Relaxed structures: P-3m1 Mg3Nb6O11(01-12) on Cmc21 BaMgF4(010)

1 cell of Mg3Nb6O11(01-12) on 3 of BaMgF4(010), with [2-1-10] along [001]; the film is strained by −3.9% and −4.4% in the plane and +4.1% along its normal. The learned potential PET-MAD placed the film on the substrate, for up to three pairs of terminations. DFT then relaxed up to 6 Å on each side of the interface, with the rest of the substrate held and the rest of the film rigid, and the same atoms of each slab alone.

The interface (18 Ba, 72 F, 42 Mg, 48 Nb and 88 O atoms), relaxed in r2SCAN+rVV10:
268
Lattice="0 5.7646 0 -12.3255 0 0 0 0 60.48" pbc="T T F"
F -10.271 4.315 7.195
F -6.163 4.315 7.195
F -2.054 4.315 7.195
F -10.271 1.431 7.571
F -6.163 1.431 7.571
F -2.054 1.431 7.571
Ba -8.22 2.891 8.059
Ba -4.111 2.891 8.059
Ba -0.003 2.891 8.059
Mg -10.271 5.606 8.636
Mg -6.162 5.606 8.636
Mg -2.054 5.606 8.636
F -8.217 5.572 8.807
F -4.109 5.572 8.807
F 0 5.572 8.807
F -10.272 3.886 9.717
F -6.163 3.886 9.717
F -2.055 3.886 9.717
F -10.271 0.961 10.269
F -6.163 0.961 10.269
F -2.054 0.961 10.269
F -8.216 2.664 11.098
F -4.108 2.664 11.098
F 0.001 2.664 11.098
Mg -10.27 2.69 11.24
Mg -6.161 2.69 11.24
Mg -2.053 2.69 11.24
Ba -8.217 5.752 12.068
Ba -4.109 5.752 12.068
Ba 0 5.752 12.068
F -10.271 4.199 12.427
F -6.163 4.199 12.427
F -2.054 4.199 12.427
F -10.271 1.515 12.795
F -6.163 1.515 12.795
F -2.054 1.515 12.795
F -8.217 4.397 14.317
F -4.109 4.397 14.317
F 0 4.397 14.317
F -8.217 1.317 14.685
F -4.109 1.317 14.685
F 0 1.317 14.685
Ba -10.271 2.869 15.044
Ba -6.163 2.869 15.044
Ba -2.054 2.869 15.044
Mg -8.217 5.569 15.87
Mg -4.109 5.569 15.87
Mg 0 5.569 15.87
F -10.271 5.54 15.994
F -6.163 5.54 15.994
F -2.054 5.54 15.994
F -8.217 3.819 16.8
F -4.109 3.819 16.8
F 0 3.819 16.8
F -8.217 0.937 17.435
F -4.109 0.937 17.435
F 0 0.937 17.435
F -10.271 2.657 18.24
F -6.163 2.657 18.24
F -2.054 2.657 18.24
Mg -8.217 2.687 18.364
Mg -4.109 2.687 18.364
Mg 0 2.687 18.364
Ba -10.271 5.752 19.191
Ba -6.163 5.752 19.191
Ba -2.054 5.752 19.191
F -8.217 4.199 19.549
F -4.109 4.199 19.549
F 0 4.199 19.549
F -8.217 1.515 19.917
F -4.109 1.515 19.917
F 0 1.515 19.917
F -10.271 4.397 21.439
F -6.163 4.397 21.439
F -2.054 4.397 21.439
F -10.271 1.317 21.807
F -6.163 1.317 21.807
F -2.054 1.317 21.807
Ba -12.312 2.865 22.176
Ba -8.218 2.861 22.195
Ba -4.109 2.862 22.153
F -4.126 5.651 22.936
Mg -10.242 5.564 23.007
Mg -6.124 5.582 22.956
Mg -2.115 5.579 22.963
F -8.185 5.53 23.114
F -0.005 5.522 23.111
F -6.01 3.919 24.019
F -10.213 3.856 24.06
F -2.428 4.027 24.135
F -2.096 0.908 24.548
F -6.103 0.982 24.476
F -10.184 0.942 24.614
F -0.327 2.887 24.762
F -8.069 2.679 25.229
F -4.088 2.548 25.458
Mg -2.081 2.574 25.547
Mg -6.081 2.662 25.512
Mg -9.996 2.585 25.779
Ba -12.31 5.282 25.89
Ba -4.031 5.554 26.108
Ba -8.137 5.663 26.083
F -11.607 1.865 26.668
F -6.164 4.194 26.739
F -10.122 4.26 26.691
F -6.111 1.364 26.926
F -2.044 3.948 26.954
F -2.01 1.234 27.133
O -9.36 1.637 27.575
O -4.377 3.018 28.498
O -11.986 5.63 28.524
O -4.345 0.041 28.584
Nb -10.976 1.562 28.692
Mg -2.438 3.21 28.827
O -0.309 2.541 28.928
O -7.338 0.116 28.997
Mg -1.371 0.658 28.969
Nb -5.747 1.672 29.031
Nb -5.892 4.279 28.987
Nb -8.467 1.947 29.643
O -10.14 3.327 29.789
Mg -12.058 4.138 29.972
Nb -8.565 4.607 29.978
O -2.089 4.747 29.993
O -10.083 0.541 30.206
O -2.464 1.735 30.156
Nb -3.688 0.198 30.674
O -5.212 1.611 31.035
O -5.151 4.526 30.986
Nb -6.63 3.11 31.287
O -0.308 0.264 31.483
O -0.241 3.232 31.715
O -8.08 1.732 31.777
O -8.032 4.573 31.904
Mg -10.805 0.361 32.046
Nb -1.73 1.626 32.082
Nb -1.747 4.718 32.131
O -3.063 3.147 32.575
Mg -9.169 3.145 32.699
Nb -4.387 1.6 33.027
Nb -4.394 4.671 33.041
Mg -7.643 0.333 33.121
O -10.494 4.582 33.22
O -10.496 1.792 33.256
O -5.901 3.128 33.4
O -5.802 0.258 33.684
Nb -11.901 3.173 33.805
O -1.019 1.741 34.148
O -1.019 4.623 34.145
Nb -2.462 0.306 34.489
O -8.591 3.184 34.609
O -8.522 0.316 34.85
O -3.846 1.704 35.049
O -3.846 4.659 35.042
Mg -6.741 3.178 35.161
Nb -10 1.847 35.27
Nb -9.975 4.532 35.264
O -11.299 0.301 35.725
Mg -5.137 0.298 35.727
Nb -0.304 1.832 36.188
Nb -0.279 4.52 36.183
Mg -3.54 3.187 36.292
O -6.429 1.704 36.407
O -6.427 4.658 36.404
O -1.756 0.284 36.604
O -1.689 3.182 36.844
Nb -7.814 0.291 36.96
O -9.258 1.741 37.3
O -9.258 4.623 37.304
Nb -10.7 3.189 37.645
O -4.504 0.302 37.765
O -4.436 3.198 38.006
O -12.084 1.776 38.198
O -12.085 4.586 38.205
Mg -2.654 0.296 38.317
Nb -5.888 1.65 38.419
Nb -5.913 4.73 38.426
O -7.212 3.184 38.88
Mg -1.05 3.18 38.882
Nb -8.518 1.638 39.338
Nb -8.543 4.714 39.344
Mg -11.779 0.304 39.447
O -2.34 1.775 39.559
O -2.342 4.586 39.562
O -9.994 3.166 39.759
O -9.928 0.3 39.999
Nb -3.727 3.173 40.116
O -5.171 1.741 40.459
O -5.171 4.623 40.456
Nb -6.614 0.306 40.801
O -0.417 3.184 40.92
O -0.349 0.316 41.161
O -7.998 1.704 41.361
O -7.998 4.659 41.354
Mg -10.893 3.178 41.472
Nb -1.826 1.847 41.581
Nb -1.801 4.532 41.575
Mg -9.289 0.298 42.038
O -3.125 0.301 42.036
Nb -4.456 1.832 42.499
Nb -4.431 4.52 42.494
Mg -7.692 3.187 42.603
O -10.581 1.704 42.718
O -10.579 4.658 42.715
O -5.907 0.284 42.915
O -5.841 3.182 43.155
Nb -11.966 0.291 43.271
O -1.084 1.741 43.612
O -1.084 4.623 43.615
Nb -2.527 3.189 43.956
O -8.656 0.302 44.076
O -8.587 3.198 44.317
O -3.911 1.776 44.509
O -3.911 4.586 44.516
Mg -6.806 0.296 44.628
Nb -10.04 1.65 44.731
Nb -10.065 4.73 44.737
O -11.364 3.184 45.192
Mg -5.202 3.18 45.194
Nb -0.344 1.638 45.649
Nb -0.369 4.714 45.655
Mg -3.605 0.304 45.758
O -6.492 1.775 45.871
O -6.494 4.586 45.873
O -1.821 3.166 46.071
O -1.754 0.3 46.311
Nb -7.879 3.173 46.427
O -9.323 1.741 46.771
O -9.322 4.623 46.767
Nb -10.765 0.306 47.112
O -4.569 3.184 47.231
O -4.479 0.266 47.483
O -12.147 1.723 47.683
O -12.162 4.671 47.672
Mg -2.716 3.287 47.77
Nb -5.966 1.806 47.87
Nb -5.986 4.503 47.869
O -7.296 0.288 48.35
Mg -1.076 0.309 48.378
Nb -8.614 1.84 48.788
Nb -8.616 4.533 48.806
Mg -11.858 3.225 48.894
O -2.381 1.758 48.964
O -2.297 4.656 49.146
O -10.096 0.323 49.257
O -10.031 3.182 49.515
Nb -3.748 0.28 49.564
O -5.152 4.527 49.843
O -5.301 1.604 49.988
Nb -6.672 3.119 50.272
O -0.449 0.49 50.558
O -0.364 3.377 50.713
O -8.169 1.787 50.887
Nb -1.928 1.832 50.916
O -7.981 4.611 50.858
Mg -10.87 0.66 51.03
Nb -1.958 4.954 51.293
Mg -9.322 3.292 51.449
Nb -4.664 4.457 51.763
Mg -7.46 0.361 51.917
Nb -4.408 1.476 51.89
O -3.093 3.176 52.03
O -10.41 4.863 52.168
O -5.932 2.884 52.342
O -10.725 2.14 52.355
Nb -11.858 3.71 52.41
O -5.724 0.07 52.664
O -0.952 4.567 53.19

The strained slab of P-3m1 Mg3Nb6O11(01-12) alone (24 Mg, 48 Nb and 88 O atoms), relaxed in r2SCAN+rVV10:
160
Lattice="0 5.7646 0 -12.3255 0 0 0 0 40.32" pbc="T T F"
O -9.352 1.554 7.382
O -4.506 2.971 7.982
Nb -10.721 0.724 8.232
O -11.857 4.934 8.249
O -4.324 0.075 8.358
O -7.186 0.251 8.53
O -12.137 1.899 8.509
Nb -5.829 4.368 8.704
Nb -5.684 1.612 8.818
Mg -2.783 3.163 8.758
Mg -0.934 0.329 9.171
Nb -8.325 2.098 9.316
Mg -11.684 3.475 9.627
Nb -8.3 4.693 9.662
O -2.246 1.656 9.791
O -2.094 4.617 9.758
O -9.904 0.528 9.919
O -9.802 3.368 10.167
Nb -3.573 0.201 10.408
O -5.042 1.642 10.734
O -4.938 4.484 10.662
Nb -6.507 3.148 11.008
O -0.216 0.247 11.115
O -0.157 3.15 11.388
O -7.951 1.769 11.454
Mg -10.721 0.297 11.742
O -7.865 4.581 11.665
Nb -1.637 1.596 11.825
Nb -1.63 4.677 11.846
Mg -9.172 3.165 12.217
O -2.943 3.125 12.279
Nb -4.277 1.581 12.744
Nb -4.282 4.657 12.743
Mg -7.542 0.367 12.818
O -10.405 1.749 12.951
O -10.428 4.57 12.952
O -5.763 3.109 13.116
O -5.697 0.245 13.392
Nb -11.797 3.136 13.505
O -0.915 1.704 13.849
O -0.915 4.587 13.846
Nb -2.358 0.269 14.19
O -8.487 3.147 14.31
O -8.419 0.279 14.551
O -3.742 4.622 14.743
O -3.742 1.667 14.75
Mg -6.637 3.141 14.862
Nb -9.896 1.81 14.971
Nb -9.871 4.495 14.965
O -11.195 0.264 15.426
Mg -5.033 0.261 15.428
Nb -0.201 1.795 15.889
Nb -0.175 4.483 15.883
Mg -3.436 3.15 15.992
O -6.325 1.667 16.107
O -6.323 4.621 16.105
O -1.652 0.247 16.305
O -1.585 3.145 16.545
Nb -7.71 0.254 16.661
O -9.154 1.704 17.001
O -9.154 4.586 17.005
Nb -10.597 3.152 17.346
O -4.4 0.265 17.465
O -4.332 3.161 17.707
O -11.981 1.739 17.899
O -11.981 4.549 17.906
Mg -2.551 0.259 18.018
Nb -5.784 1.613 18.12
Nb -5.809 4.693 18.127
O -7.108 3.147 18.581
Mg -0.946 3.143 18.583
Nb -8.414 1.601 19.039
Nb -8.439 4.677 19.045
Mg -11.675 0.267 19.148
O -2.236 1.738 19.26
O -2.238 4.549 19.263
O -9.891 3.129 19.46
O -9.824 0.263 19.7
Nb -3.623 3.136 19.817
O -5.067 1.704 20.16
O -5.067 4.587 20.157
Nb -6.51 0.269 20.502
O -0.313 3.147 20.621
O -0.245 0.279 20.862
O -7.894 1.667 21.061
O -7.894 4.622 21.054
Mg -10.789 3.141 21.173
Nb -1.722 1.81 21.282
Nb -1.697 4.495 21.276
Mg -9.185 0.261 21.739
O -3.021 0.264 21.737
Nb -4.353 1.795 22.2
Nb -4.327 4.483 22.195
Mg -7.588 3.15 22.304
O -10.477 1.667 22.419
O -10.475 4.621 22.416
O -5.804 0.247 22.616
O -5.737 3.145 22.856
Nb -11.862 0.254 22.972
O -0.98 1.704 23.312
O -0.98 4.586 23.316
Nb -2.423 3.152 23.657
O -8.552 0.265 23.777
O -8.484 3.161 24.018
O -3.807 1.739 24.21
O -3.807 4.549 24.217
Mg -6.702 0.259 24.329
Nb -9.936 1.613 24.432
Nb -9.961 4.693 24.438
O -11.26 3.147 24.893
Mg -5.098 3.143 24.895
Nb -0.24 1.601 25.35
Nb -0.266 4.677 25.356
Mg -3.501 0.267 25.459
O -6.388 1.738 25.571
O -6.39 4.549 25.574
O -1.717 3.129 25.771
O -1.65 0.263 26.012
Nb -7.775 3.136 26.128
O -9.219 1.704 26.471
O -9.219 4.587 26.468
Nb -10.662 0.269 26.813
O -4.465 3.147 26.932
O -4.376 0.229 27.184
O -12.043 1.686 27.383
O -12.058 4.634 27.373
Mg -2.612 3.25 27.471
Nb -5.863 1.769 27.571
Nb -5.882 4.466 27.569
O -7.192 0.251 28.051
Mg -0.973 0.272 28.079
Nb -8.51 1.803 28.489
Nb -8.512 4.496 28.506
Mg -11.754 3.188 28.594
O -2.277 1.721 28.664
O -2.193 4.619 28.846
O -9.992 0.286 28.958
O -9.927 3.145 29.216
Nb -3.644 0.243 29.265
O -5.048 4.49 29.544
O -5.198 1.567 29.689
Nb -6.569 3.082 29.973
O -0.345 0.453 30.259
O -0.261 3.34 30.413
O -8.066 1.75 30.588
Nb -1.824 1.795 30.616
O -7.878 4.574 30.559
Mg -10.766 0.623 30.731
Nb -1.854 4.917 30.994
Mg -9.218 3.255 31.149
Nb -4.56 4.42 31.464
Mg -7.356 0.324 31.618
Nb -4.305 1.44 31.591
O -2.989 3.139 31.73
O -10.306 4.826 31.869
O -5.828 2.847 32.043
O -10.621 2.103 32.056
Nb -11.754 3.673 32.111
O -5.62 0.033 32.364
O -0.849 4.53 32.891
